Relaxed crystal structures

LaRu2C2 (Fddd), relaxed in r2SCAN:
{"group": "Fddd", "origin": 2, "cell": {"a": 6.328, "b": 9.117, "c": 9.785}, "sites": [["La", "8a", 0.125, 0.125, 0.125], ["Ru", "16g", 0.125, 0.125, 0.4894], ["C", "16f", 0.125, 0.4439, 0.125]]}

Ti2Au2C (P-3m1), relaxed in r2SCAN:
{"group": "P-3m1", "cell": {"a": 3.075, "c": 8.985}, "sites": [["C", "1a", 0, 0, 0], ["Ti", "2d", "1/3", "2/3", 0.1279], ["Au", "2d", "1/3", "2/3", 0.6327]]}

Nb2Au2C (P-3m1), relaxed in r2SCAN:
{"group": "P-3m1", "cell": {"a": 3.173, "c": 9.005}, "sites": [["C", "1a", 0, 0, 0], ["Nb", "2d", "1/3", "2/3", 0.1311], ["Au", "2d", "1/3", "2/3", 0.6256]]}

Ta4Pd2C3 (P-3m1), relaxed in r2SCAN:
{"group": "P-3m1", "cell": {"a": 3.109, "c": 14.04}, "sites": [["C", "1a", 0, 0, 0], ["Ta", "2d", "1/3", "2/3", 0.0952], ["C", "2d", "1/3", "2/3", 0.8129], ["Ta", "2c", 0, 0, 0.2734], ["Pd", "2d", "1/3", "2/3", 0.4208]]}

V4Pd2C3 (P-3m1), relaxed in r2SCAN:
{"group": "P-3m1", "cell": {"a": 2.894, "c": 13.508}, "sites": [["C", "1a", 0, 0, 0], ["V", "2d", "1/3", "2/3", 0.0917], ["C", "2d", "1/3", "2/3", 0.818], ["V", "2c", 0, 0, 0.2604], ["Pd", "2d", "1/3", "2/3", 0.4149]]}

V3Pd2C2 (R-3m), relaxed in r2SCAN:
{"group": "R-3m", "cell": {"a": 2.911, "c": 32.931}, "sites": [["V", "3a", 0, 0, 0], ["C", "6c", 0, 0, 0.2955], ["V", "6c", 0, 0, 0.4022], ["Pd", "6c", 0, 0, 0.1319]]}

V4Pt2C3 (P-3m1), relaxed in r2SCAN:
{"group": "P-3m1", "cell": {"a": 2.886, "c": 13.603}, "sites": [["C", "1a", 0, 0, 0], ["V", "2d", "1/3", "2/3", 0.0914], ["C", "2d", "1/3", "2/3", 0.8196], ["V", "2c", 0, 0, 0.2591], ["Pt", "2d", "1/3", "2/3", 0.413]]}

V4Pd2C3 (P-3m1), relaxed in LDA:
{"group": "P-3m1", "cell": {"a": 2.847, "c": 13.329}, "sites": [["C", "1a", 0, 0, 0], ["V", "2d", "1/3", "2/3", 0.092], ["C", "2d", "1/3", "2/3", 0.8183], ["V", "2c", 0, 0, 0.2612], ["Pd", "2d", "1/3", "2/3", 0.4159]]}

V4Pd2C3 (C2/m), relaxed in LDA:
{"group": "C2/m", "cell": {"a": 4.944, "b": 8.546, "c": 27.08, "beta": 93.49}, "sites": [["C", "4g", 0, 0.334, 0], ["V", "4i", 0.6609, 0, 0.0468], ["V", "8j", 0.6923, 0.3217, 0.0448], ["C", "4i", 0.3625, 0, 0.0877], ["C", "8j", 0.3623, 0.3354, 0.0877], ["V", "4i", 0.065, 0, 0.1286], ["V", "8j", 0.0325, 0.3215, 0.1307], ["C", "8j", 0.7236, 0.3337, 0.1754], ["V", "4i", 0.3859, 0, 0.2209], ["V", "8j", 0.4169, 0.3231, 0.2211], ["C", "4i", 0.0849, 0, 0.2635], ["C", "8j", 0.0883, 0.3344, 0.2635], ["V", "4i", 0.7663, 0, 0.3015], ["V", "8j", 0.768, 0.3335, 0.3047], ["Pd", "4i", 0.46, 0, 0.3789], ["Pd", "8j", 0.4596, 0.3335, 0.3789], ["Pd", "4i", 0.1538, 0, 0.4602], ["Pd", "8j", 0.1536, 0.3333, 0.4601]]}

V4Pd2C3 (R-3m), relaxed in r2SCAN:
{"group": "R-3m", "cell": {"a": 2.89, "c": 40.579}, "sites": [["C", "3a", 0, 0, 0], ["V", "6c", 0, 0, 0.3637], ["C", "6c", 0, 0, 0.2726], ["V", "6c", 0, 0, 0.0868], ["Pd", "6c", 0, 0, 0.195]]}
